Relaxed crystal structures

ThTaC2 (R-3m), no spin, relaxed in r2SCAN:
{"group": "R-3m", "cell": {"a": 3.371, "c": 17.549}, "sites": [["Th", "3a", 0, 0, 0], ["Ta", "3b", 0, 0, 0.5], ["C", "6c", 0, 0, 0.2352]]}

UTaC2 (R-3m), relaxed in PBEsol:
{"group": "R-3m", "cell": {"a": 3.206, "c": 16.797}, "sites": [["U", "3a", 0, 0, 0], ["Ta", "3b", 0, 0, 0.5], ["C", "6c", 0, 0, 0.2415]]}
